Relaxed structures from a DFT study of these cases:
- an In vacancy with added H near the interface of amorphous Al2O3 on amorphous In3GaZn2O8
- an In vacancy near the interface of amorphous Al2O3 on amorphous In3GaZn2O8

They can include metastable forms and reference structures, such as a clean host or a free molecule. Learned potentials proposed many of the starting structures, and made any amorphous part.

A periodic cell (Al52Ga10In29O158Zn20, charge +2, net moment 1 μB), relaxed in r2SCAN:
269
Lattice="11 0 0 0 11 0 0 0 26.1985" pbc="T T T"
O 0.34 10.091 0.212
In 8.287 3.513 0.335
O 7.519 9.466 0.259
In 2.537 3.753 0.649
O 5.557 7.125 0.656
Zn 6.909 0.235 0.815
Zn 3.57 0.366 0.775
O 9.213 5.187 1.036
Ga 5.721 5.23 1.081
In 3.474 7.452 1.12
In 9.393 9.154 1.077
O 5.935 3.186 1.179
O 1.326 7.749 1.186
In 0.072 6.055 1.402
O 3.837 5.216 1.452
Zn 0.042 2.426 1.621
O 9.17 2.263 1.717
O 3.258 9.701 1.745
O 3.272 2.05 1.941
Zn 1.32 9.734 1.965
O 1.026 3.974 2.296
O 5.845 0.142 2.443
O 9.399 7.525 2.401
O 8.838 10.581 2.543
O 0.845 0.801 2.613
Zn 8.432 5.753 2.713
In 5.295 2.146 2.836
O 6.501 5.613 2.812
O 3.922 7.288 3.197
Zn 4.059 5.206 3.442
Ga 10.292 0.105 3.541
Ga 2.323 1.556 3.497
Zn 8.842 2.765 3.514
O 0.535 6.521 3.618
O 0.209 9.447 3.631
In 4.236 9.49 3.578
O 7.133 2.024 3.984
O 9.414 4.525 4.048
Ga 10.167 7.754 4.085
In 7.239 10.711 4.08
O 3.625 0.453 4.289
O 4.673 3.563 4.276
In 0.615 4.458 4.33
Zn 2.277 7.147 4.295
O 6.093 8.982 4.279
In 6.342 6.921 4.547
O 10.034 1.545 4.642
O 2.591 5.304 4.85
O 1.744 2.584 4.928
O 8.49 7.119 4.98
O 2.841 8.798 5.203
Zn 1.074 9.534 5.407
O 8.891 10.136 5.409
In 6.309 2.968 5.668
O 6.808 5.059 5.838
O 10.803 8.08 5.893
Zn 4.398 0.51 6.054
O 6.533 0.575 6.072
In 8.935 5.069 6.057
O 4.971 6.943 6.144
In 3.158 3.864 6.164
In 8.966 1.003 6.352
O 0.082 4.836 6.378
Zn 1.076 1.645 6.534
O 4.541 2.357 6.659
In 8.845 8.418 6.746
O 8.165 3.017 6.787
O 0.97 10.741 6.879
Zn 0.363 6.594 7.097
In 3.804 8.313 7.074
Zn 5.759 5.686 7.356
O 10.443 2.155 7.524
O 4.331 10.309 7.594
O 9.304 6.465 7.674
O 2.089 2.815 7.763
O 7.125 8.758 7.788
O 1.721 7.838 7.888
O 4.158 4.704 8.018
In 6.443 10.766 8.056
Ga 0.911 9.553 8.263
O 8.454 0.48 8.351
In 4.057 2.596 8.718
In 8.063 2.556 8.852
O 10.169 9.234 8.869
O 6.093 1.84 8.968
In 0.449 3.234 9.113
O 6.467 5.871 9.213
O 4.329 7.932 9.161
Zn 8.562 5.664 9.266
In 6.534 8.001 9.645
O 9.4 3.947 9.686
O 1.877 9.717 9.841
Zn 2.224 7.617 9.874
In 4.042 10.023 9.948
O 3.514 1.066 9.999
O 0.051 1.308 9.986
In 4.456 5.49 9.995
O 6.154 10.049 10.116
In 9.426 0.047 10.163
O 1.895 3.956 10.383
O 8.51 7.264 10.438
Ga 10.149 8.119 10.387
Zn 1.714 0.573 10.607
O 0.474 6.936 10.618
O 4.634 3.48 10.685
O 8.095 1.628 10.874
Zn 5.972 1.789 10.921
O 3.108 6.484 11.14
Ga 3.058 3.002 11.612
O 9.984 9.591 11.573
O 6.211 7.244 11.844
In 1.391 5.46 11.903
In 9.196 2.968 11.979
O 3.705 9.891 12.062
O 2.057 1.584 12.208
Zn 8.173 6.446 12.186
O 10.859 4.026 12.411
O 7.968 4.624 12.531
O 5.343 1.458 12.67
O 5.867 8.145 12.754
O 2.955 4.287 12.929
Zn 5.185 10.567 12.993
O 10.048 1.397 13.271
O 8.666 7.805 13.441
Ga 10.002 9.122 13.366
In 2.567 9.116 13.545
Ga 0.898 1.405 13.594
O 0.627 8.306 13.753
Zn 4.075 5.375 13.985
O 0.887 5.671 14.056
O 3.575 7.289 14.07
Ga 5.811 2.368 14.163
O 5.7 4.21 14.182
Al 10.989 4.199 14.158
Al 7.574 4.367 14.243
O 7.677 2.546 14.359
O 1.424 10.843 14.374
O 6.229 10.283 14.566
O 0.93 2.841 14.746
In 7.086 8.364 14.654
O 9.431 4.548 14.942
O 9.462 10.02 14.881
Al 0.711 7.071 15.028
In 9.104 1.162 15.184
O 7.338 5.835 15.352
O 3.068 9.298 15.639
O 5.213 1.613 15.784
O 10.16 7.275 15.89
Al 3.648 7.589 15.935
O 4.062 5.732 16.01
Al 9.014 5.933 16.009
O 5.61 7.655 16.003
Al 1.813 10.476 16.104
Al 6.064 0.055 16.163
O 1.913 6.845 16.256
Al 9.747 9.001 16.346
O 2.938 3.469 16.403
Al 5.793 5.823 16.429
Al 1.242 2.617 16.534
O 8.049 8.551 16.64
O 7.72 0.454 16.681
O 10.356 2.045 16.676
Al 2.392 5.139 16.698
O 2.022 1.057 16.804
Al 4.51 2.862 16.915
O 0.328 9.686 16.884
O 0.582 4.298 17.052
O 5.779 4.131 17.188
O 5.475 9.871 17.353
Al 9.787 3.534 17.463
O 8.884 5.105 17.543
Al 6.525 8.294 17.516
O 8.047 2.844 17.875
O 3.856 7.76 17.884
O 6.635 6.389 17.985
Al 7.265 4.407 18.15
O 2.608 10.233 18.216
Al 7.883 1.17 18.306
O 4.23 1.952 18.382
Al 4.106 9.415 18.372
O 2.52 5.291 18.459
Al 0.856 9.607 18.625
Al 2.546 1.083 18.652
O 1.408 2.524 18.735
Al 2.697 6.953 18.943
Al 1.094 4.341 19.082
O 1.308 7.984 19.148
O 6.471 0.567 19.188
O 10.2 3.464 19.242
O 10.133 9.075 19.207
O 9.317 0.827 19.309
O 6.802 8.552 19.26
O 0.78 0.171 19.548
Al 10.879 1.803 19.525
O 0.021 5.728 19.494
Al 7.198 6.814 19.704
Al 5.063 1.539 19.93
O 7.494 4.738 19.896
Al 10.652 7.436 19.881
Al 9.413 5.025 20.016
O 8.913 6.811 20.051
O 4.527 9.377 20.162
Al 9.464 10.315 20.244
Al 6.372 10 20.324
O 3.347 0.893 20.369
O 3.419 6.786 20.539
O 5.87 2.859 20.929
O 1.832 4.268 20.872
O 5.914 6.406 20.882
O 7.97 10.196 21.095
O 0.427 1.876 21.262
Al 6.092 4.657 21.328
Al 4.799 7.776 21.311
Al 0.939 0.165 21.444
O 5.55 0.388 21.408
Al 3.786 10.52 21.481
Al 2.921 5.477 21.598
O 0.146 7.432 21.611
O 2.088 9.826 21.558
O 9.776 4.632 21.704
O 10.413 10.35 21.716
O 6.142 8.794 21.987
Al 1.361 3.069 22.081
O 4.33 4.575 22.206
Al 6.422 1.733 22.271
Al 1.706 8.168 22.406
Al 0.086 5.735 22.563
O 3.602 8.232 22.611
O 8.109 2.198 22.702
O 1.856 6.297 22.748
Al 7.549 9.532 22.675
O 7.146 4.807 22.836
O 2.751 2.382 22.991
Al 8.727 3.94 22.953
O 0.662 4.042 23.325
O 3.955 10.892 23.309
O 0.973 0.398 23.439
Al 10.45 9.986 23.43
Al 4.097 3.404 23.527
O 8.977 8.877 23.484
O 7.019 0.011 23.642
O 5.55 2.392 23.689
Al 2.615 0.839 23.882
O 9.95 5.952 23.877
O 0.736 8.788 23.87
O 4.981 6.386 24.115
Al 8.362 1.273 24.243
Al 4.112 7.852 24.236
Al 6.537 5.724 24.256
Al 5.366 10.749 24.381
Al 9.241 7.385 24.469
O 9.785 0.281 24.57
O 9.303 3.435 24.587
O 5.338 9.05 24.849
Al 0.021 3.912 24.944
O 7.535 7.086 24.86
O 3.968 3.39 25.308
Al 0.479 0.636 25.36
O 2.781 8.006 25.364
O 2.304 0.658 25.564
Al 5.646 2.588 25.612
O 6.563 4.562 25.594
Al 0.996 8.413 25.645
O 7.419 1.765 25.668
O 5.146 0.751 25.837
O 0.388 2.362 25.853
O 10.237 7.798 25.858
Al 6.519 8.175 25.852
O 0.999 4.971 25.98

A periodic cell (Al52Ga10In29O158Zn20, charge +2, net moment 1 μB), relaxed in r2SCAN:
269
Lattice="11 0 0 0 11 0 0 0 26.1985" pbc="T T T"
O 0.321 10.085 0.212
O 7.524 9.49 0.251
In 8.24 3.543 0.375
In 2.53 3.768 0.639
O 5.532 7.158 0.62
Zn 6.939 0.259 0.833
Zn 3.581 0.371 0.78
O 9.206 5.207 1.011
Ga 5.706 5.27 1.051
In 3.467 7.481 1.123
In 9.392 9.154 1.055
O 5.948 3.217 1.169
O 1.321 7.759 1.179
O 3.828 5.236 1.435
In 0.07 6.066 1.391
Zn 0.029 2.459 1.625
O 9.16 2.273 1.712
O 3.252 9.712 1.754
O 3.268 2.069 1.93
Zn 1.315 9.746 1.961
O 1.014 4.012 2.28
O 5.825 0.163 2.443
O 9.424 7.532 2.377
O 8.811 10.58 2.532
O 0.835 0.82 2.571
Zn 8.429 5.782 2.695
In 5.293 2.167 2.813
O 6.5 5.643 2.764
O 3.941 7.298 3.191
Zn 4.052 5.209 3.423
Ga 10.27 0.144 3.494
Ga 2.303 1.571 3.475
Zn 8.827 2.797 3.508
O 0.549 6.552 3.617
O 0.191 9.484 3.618
In 4.243 9.517 3.582
O 7.129 2.033 3.974
O 9.4 4.56 4.023
Ga 10.179 7.777 4.071
In 7.222 10.757 4.112
O 6.109 8.997 4.244
O 3.546 0.443 4.304
O 4.652 3.559 4.258
In 0.599 4.482 4.319
Zn 2.296 7.161 4.296
In 6.325 6.943 4.5
O 10.036 1.586 4.586
O 2.594 5.318 4.834
O 1.73 2.609 4.896
O 8.49 7.167 4.948
O 2.86 8.801 5.206
Zn 1.098 9.566 5.365
O 8.857 10.242 5.459
In 6.278 2.955 5.65
O 6.797 5.073 5.717
O 10.799 8.143 5.884
O 6.343 0.559 6.025
In 8.911 5.095 6.037
Zn 4.291 0.546 6.079
In 3.132 3.869 6.134
O 4.951 6.974 6.112
O 0.054 4.881 6.34
In 9.083 1.104 6.388
Zn 1.085 1.64 6.501
O 4.518 2.401 6.686
In 8.82 8.466 6.696
O 8.077 3.033 6.797
O 1.137 10.717 6.875
Zn 0.333 6.625 7.066
In 3.799 8.326 7.085
Zn 5.738 5.652 7.238
O 10.514 2.004 7.543
O 9.312 6.527 7.645
O 2.101 2.845 7.728
O 7.098 8.823 7.736
O 4.245 10.346 7.689
O 1.719 7.838 7.9
In 6.38 10.799 8.011
O 4.156 4.75 8.075
Ga 0.909 9.545 8.232
O 8.344 0.52 8.344
In 4.004 2.697 8.736
In 7.98 2.591 8.847
O 10.163 9.27 8.863
O 5.986 1.892 9.049
In 0.375 3.11 9.022
O 6.569 5.895 8.97
Zn 8.568 5.674 9.209
O 4.351 7.915 9.178
In 6.539 7.999 9.554
O 9.371 3.943 9.673
Zn 2.113 7.565 9.856
O 1.858 9.741 9.857
In 4.589 5.681 9.963
In 3.997 10.071 9.959
In 9.338 0.031 10.111
O 3.372 1.207 10.12
O 6.099 10.039 10.118
Ga 10.062 8.086 10.349
O 10.839 1.432 10.358
O 1.843 3.708 10.37
O 8.4 7.282 10.425
Zn 1.485 0.513 10.632
O 0.356 6.863 10.553
O 8.029 1.621 10.881
O 4.65 3.568 10.884
Zn 6.026 1.803 10.995
O 2.985 6.4 11.065
Ga 2.988 2.648 11.483
O 9.934 9.569 11.535
O 5.845 6.218 11.655
In 9.351 2.881 11.845
In 1.373 5.321 11.764
Zn 7.764 6.323 12.063
O 3.793 9.756 12.115
O 2.064 1.267 12.35
O 10.991 3.885 12.45
O 8.124 4.5 12.559
Zn 4.984 4.773 12.638
O 5.37 1.437 12.738
O 3.141 4.066 12.763
Zn 5.193 10.569 13.062
O 10.022 1.37 13.336
O 5.038 7.697 13.266
O 8.431 7.801 13.272
Ga 9.867 9.032 13.293
In 2.32 9.564 13.477
Ga 0.831 1.458 13.666
O 3.956 7.267 13.661
O 0.601 8.363 13.658
O 0.955 5.696 13.928
O 5.857 4.104 14.171
Al 0.056 4.226 14.171
Ga 5.928 2.272 14.264
Al 7.728 4.279 14.267
O 7.75 2.479 14.543
O 6.254 10.276 14.609
O 1.275 10.929 14.596
In 7.181 8.405 14.748
O 1.015 2.894 14.773
Al 0.73 7.09 14.908
O 9.382 9.9 14.858
O 9.51 4.545 14.976
In 9.158 1.088 15.255
O 7.378 5.812 15.328
O 3.051 9.236 15.485
O 5.231 1.564 15.85
O 10.174 7.269 15.774
O 4.073 5.857 16.023
Al 9.035 5.932 16.017
O 5.633 7.694 15.993
O 1.936 6.894 16.131
Al 3.663 7.625 16.127
Al 6.096 0.031 16.235
Al 5.796 5.801 16.347
Al 1.875 10.456 16.254
O 2.983 3.5 16.426
Al 9.78 8.961 16.355
Al 1.297 2.649 16.573
Al 2.481 5.188 16.645
O 7.766 0.378 16.74
O 10.412 2.031 16.694
O 8.1 8.479 16.714
O 2.092 1.09 16.84
Al 4.526 2.857 16.942
O 0.328 9.665 16.92
O 0.593 4.318 17.036
O 5.798 4.123 17.132
Al 9.81 3.535 17.442
O 5.467 9.841 17.38
O 8.889 5.104 17.542
Al 6.536 8.251 17.555
O 8.058 2.833 17.853
O 3.834 7.799 17.947
O 6.613 6.381 17.964
Al 7.265 4.401 18.126
O 2.61 10.203 18.128
Al 7.899 1.171 18.34
O 4.251 1.977 18.426
O 2.516 5.346 18.421
Al 4.124 9.442 18.452
Al 2.555 1.112 18.684
O 1.432 2.566 18.735
Al 0.835 9.607 18.672
Al 2.691 6.96 19.018
Al 1.097 4.388 19.052
O 6.476 0.555 19.193
O 10.208 3.474 19.218
O 1.317 8.003 19.19
O 10.136 9.09 19.249
O 9.34 0.837 19.329
O 6.786 8.531 19.288
O 0.014 5.758 19.444
O 0.834 0.203 19.524
Al 10.896 1.826 19.518
Al 7.189 6.779 19.712
O 7.484 4.738 19.872
Al 10.64 7.439 19.926
Al 5.082 1.531 19.97
Al 9.422 5.035 19.98
O 8.901 6.81 20.04
O 4.524 9.369 20.199
Al 9.454 10.331 20.272
O 3.36 0.856 20.366
Al 6.372 9.986 20.36
O 3.423 6.785 20.592
O 1.827 4.311 20.879
O 5.911 6.39 20.893
O 5.892 2.84 20.962
O 7.966 10.213 21.113
O 0.446 1.895 21.247
Al 6.098 4.637 21.342
O 5.553 0.377 21.417
Al 4.819 7.758 21.367
Al 0.947 0.188 21.46
Al 3.779 10.493 21.521
O 0.127 7.436 21.636
O 2.067 9.83 21.551
O 9.809 4.645 21.657
Al 2.915 5.489 21.664
O 10.412 10.393 21.726
O 6.161 8.795 22.005
Al 1.35 3.1 22.077
O 4.337 4.57 22.218
Al 6.473 1.698 22.314
Al 1.679 8.16 22.41
Al 0.087 5.765 22.551
O 3.597 8.298 22.611
O 8.139 2.276 22.693
Al 7.545 9.578 22.708
O 7.156 4.846 22.837
O 1.865 6.307 22.818
O 2.737 2.403 22.991
Al 8.776 4.056 22.972
O 0.626 4.045 23.328
O 3.954 10.924 23.323
O 0.98 0.421 23.434
Al 10.443 10.014 23.439
Al 4.104 3.396 23.525
O 8.974 8.906 23.503
O 7.014 0.089 23.609
O 5.554 2.391 23.7
O 9.825 5.89 23.816
Al 2.612 0.864 23.892
O 0.728 8.813 23.874
O 4.983 6.454 24.047
Al 6.522 5.765 24.236
Al 4.108 7.911 24.236
Al 8.478 1.467 24.27
Al 9.226 7.379 24.446
Al 5.382 10.808 24.383
O 9.801 0.326 24.579
O 9.305 3.362 24.599
O 5.346 9.102 24.839
O 7.523 7.116 24.857
Al 0.029 3.878 24.956
O 3.964 3.396 25.305
Al 0.488 0.632 25.376
O 2.784 8.045 25.369
O 2.306 0.638 25.57
Al 5.647 2.599 25.608
O 6.541 4.603 25.575
Al 0.994 8.419 25.637
O 7.421 1.796 25.674
O 10.245 7.77 25.826
Al 6.513 8.213 25.84
O 5.152 0.778 25.855
O 0.422 2.36 25.867
O 0.982 4.978 25.963

A periodic cell (Al52Ga10In29O158Zn20, charge +2, net moment 1 μB), relaxed in r2SCAN:
269
Lattice="11 0 0 0 11 0 0 0 26.1985" pbc="T T T"
O 7.526 9.477 0.25
O 0.344 10.084 0.207
In 8.292 3.517 0.326
O 5.547 7.123 0.642
In 2.546 3.757 0.663
Zn 3.579 0.368 0.791
Zn 6.943 0.241 0.871
O 9.224 5.195 1.012
Ga 5.723 5.229 1.084
In 3.468 7.451 1.127
In 9.388 9.14 1.1
O 5.926 3.186 1.173
O 1.32 7.744 1.18
O 3.84 5.222 1.449
In 0.087 6.035 1.422
Zn 0.033 2.437 1.626
O 9.161 2.263 1.704
O 3.263 9.69 1.735
O 3.266 2.055 1.939
Zn 1.329 9.736 1.968
O 1.013 3.997 2.279
O 9.415 7.51 2.404
O 5.825 0.15 2.454
O 8.812 10.58 2.54
O 0.844 0.803 2.572
Zn 8.441 5.745 2.702
In 5.293 2.154 2.841
O 6.511 5.619 2.798
O 3.925 7.293 3.19
Zn 4.086 5.226 3.445
Ga 10.283 0.12 3.505
Ga 2.305 1.554 3.494
Zn 8.828 2.776 3.509
O 0.551 6.531 3.617
O 0.199 9.461 3.619
In 4.26 9.491 3.575
O 7.132 2.018 3.979
O 9.415 4.535 4.033
Ga 10.179 7.75 4.098
In 7.234 10.739 4.146
O 6.137 8.963 4.199
O 3.564 0.423 4.288
O 4.69 3.578 4.264
In 0.623 4.462 4.333
Zn 2.289 7.155 4.306
O 10.05 1.57 4.577
In 6.378 6.927 4.555
O 2.613 5.316 4.837
O 1.75 2.602 4.91
O 8.515 7.147 4.991
O 2.868 8.792 5.209
Zn 1.102 9.55 5.38
O 8.888 10.207 5.477
In 6.311 2.952 5.667
O 6.828 5.075 5.814
O 10.819 8.117 5.896
O 6.363 0.5 6.018
Zn 4.33 0.502 6.062
In 8.953 5.055 6.064
In 3.169 3.887 6.156
O 5.014 7 6.168
O 0.092 4.891 6.34
In 9.191 1.06 6.411
Zn 1.135 1.659 6.561
O 4.534 2.365 6.632
O 8.13 2.985 6.759
In 8.858 8.443 6.759
O 1.073 10.727 6.868
Zn 0.374 6.619 7.093
In 3.795 8.318 7.102
Zn 5.805 5.71 7.34
O 10.541 2.087 7.571
O 9.317 6.482 7.674
O 4.279 10.323 7.669
O 2.151 2.857 7.755
O 7.125 8.755 7.807
O 1.739 7.838 7.918
O 4.212 4.731 8.005
In 6.444 10.768 8.011
O 8.441 0.461 8.343
Ga 0.948 9.558 8.255
In 4.094 2.618 8.687
In 8.076 2.544 8.815
O 10.203 9.255 8.871
O 6.086 1.819 8.951
In 0.448 3.124 9.09
O 6.499 5.92 9.208
O 4.269 7.922 9.231
Zn 8.58 5.674 9.262
O 9.38 3.947 9.69
In 6.541 8.033 9.678
Zn 2.318 7.633 9.913
O 1.875 9.773 9.857
In 4.019 10.147 9.946
In 4.526 5.489 9.979
O 3.401 1.209 10.068
O 6.121 10.067 10.103
In 9.421 0.055 10.15
O 10.932 1.436 10.371
O 1.872 3.909 10.372
O 8.561 7.268 10.45
Ga 10.191 8.134 10.386
O 0.573 7.005 10.642
Zn 1.616 0.556 10.728
O 4.693 3.499 10.663
O 8.063 1.635 10.865
Zn 6.041 1.862 10.932
O 3.161 6.395 11.195
Ga 3.087 2.89 11.482
O 9.996 9.597 11.575
O 6.239 7.226 11.839
In 9.306 2.944 11.857
In 1.373 5.423 11.861
O 3.705 9.921 12.052
Zn 8.203 6.416 12.183
O 2.114 1.576 12.309
O 10.872 4.069 12.432
O 8.035 4.588 12.532
O 5.341 1.49 12.66
O 3.039 4.294 12.809
O 5.865 8.117 12.754
Zn 5.185 10.6 12.982
O 10.045 1.456 13.314
O 8.683 7.789 13.443
Ga 10.017 9.111 13.361
In 2.584 9.123 13.543
Ga 0.889 1.416 13.623
O 0.641 8.291 13.75
Zn 4.109 5.453 13.92
O 0.966 5.643 14.079
O 3.595 7.331 14.062
Ga 5.802 2.402 14.155
Al 0.002 4.206 14.176
O 5.711 4.248 14.156
Al 7.601 4.357 14.235
O 7.649 2.557 14.438
O 1.382 10.828 14.373
In 7.096 8.371 14.633
O 6.233 10.288 14.552
O 0.957 2.861 14.763
O 9.461 10.018 14.868
O 9.461 4.545 14.984
Al 0.745 7.059 15.024
In 9.094 1.173 15.185
O 7.358 5.826 15.357
O 3.067 9.318 15.653
O 5.202 1.617 15.771
O 10.188 7.272 15.89
Al 3.664 7.603 15.909
O 4.072 5.743 16.008
Al 9.026 5.944 16.02
O 5.631 7.662 15.995
Al 6.064 0.066 16.142
Al 1.798 10.48 16.083
O 1.927 6.86 16.28
Al 9.758 9 16.324
O 2.944 3.471 16.415
Al 5.801 5.823 16.405
Al 1.25 2.617 16.543
O 8.067 8.54 16.636
O 7.719 0.454 16.681
O 10.366 2.04 16.686
Al 2.432 5.152 16.685
O 2.037 1.052 16.8
Al 4.522 2.869 16.901
O 0.327 9.697 16.89
O 0.587 4.296 17.084
O 5.787 4.135 17.18
O 5.488 9.886 17.348
Al 9.79 3.538 17.448
Al 6.535 8.3 17.502
O 8.903 5.123 17.569
O 8.053 2.857 17.872
O 3.876 7.781 17.873
O 6.642 6.388 17.982
Al 7.269 4.422 18.138
Al 7.887 1.18 18.296
O 2.612 10.246 18.26
O 4.247 1.961 18.372
Al 4.116 9.432 18.36
O 2.527 5.295 18.457
Al 2.573 1.096 18.635
Al 0.862 9.62 18.622
O 1.41 2.506 18.732
Al 2.703 6.968 18.896
Al 1.091 4.331 19.044
O 1.301 7.98 19.132
O 6.48 0.58 19.191
O 10.205 3.464 19.237
O 10.13 9.071 19.203
O 9.31 0.833 19.313
O 6.81 8.556 19.254
Al 10.878 1.799 19.519
O 0.037 5.718 19.539
O 0.751 0.157 19.573
Al 7.202 6.819 19.694
Al 10.646 7.427 19.805
Al 5.076 1.559 19.918
O 7.495 4.747 19.893
Al 9.408 5.008 20.004
O 8.926 6.809 20.059
O 4.537 9.397 20.162
Al 9.475 10.32 20.241
Al 6.382 10.011 20.312
O 3.356 0.928 20.366
O 3.431 6.805 20.496
O 1.835 4.232 20.841
O 5.868 2.878 20.927
O 5.92 6.418 20.881
O 7.978 10.192 21.095
O 0.412 1.877 21.269
Al 6.093 4.671 21.32
Al 4.798 7.787 21.299
O 5.559 0.406 21.405
Al 0.934 0.169 21.452
Al 2.918 5.465 21.493
Al 3.812 10.568 21.465
O 0.147 7.461 21.602
O 2.117 9.85 21.562
O 9.749 4.599 21.703
O 10.428 10.31 21.719
O 6.131 8.801 21.989
Al 1.374 3.058 22.073
O 4.296 4.591 22.188
Al 6.407 1.753 22.27
Al 1.75 8.255 22.433
Al 0.019 5.657 22.564
O 1.743 6.343 22.561
O 3.594 8.179 22.627
O 8.098 2.177 22.717
Al 7.543 9.527 22.671
O 7.133 4.801 22.835
O 2.753 2.381 22.994
Al 8.695 3.909 22.958
O 0.689 4.063 23.319
O 3.961 10.887 23.302
O 0.978 0.398 23.434
Al 10.445 9.991 23.443
Al 4.091 3.424 23.528
O 8.978 8.877 23.471
O 5.544 2.41 23.684
O 7.012 10.988 23.654
O 9.923 5.987 23.849
Al 2.622 0.837 23.887
O 0.741 8.794 23.865
O 4.965 6.349 24.113
Al 8.334 1.227 24.251
Al 6.534 5.721 24.263
Al 4.124 7.827 24.256
Al 5.361 10.737 24.396
Al 9.221 7.399 24.479
O 9.785 0.279 24.57
O 9.321 3.464 24.578
O 7.517 7.098 24.853
O 5.328 9.038 24.855
Al 0.04 3.891 24.951
O 3.964 3.395 25.305
O 2.765 7.971 25.347
Al 0.487 0.627 25.375
O 2.31 0.644 25.564
Al 5.64 2.582 25.617
O 6.574 4.563 25.594
O 7.417 1.763 25.667
Al 0.988 8.409 25.655
O 5.142 0.753 25.832
O 0.392 2.353 25.849
O 10.227 7.814 25.847
Al 6.518 8.184 25.869
O 1.012 4.971 25.962
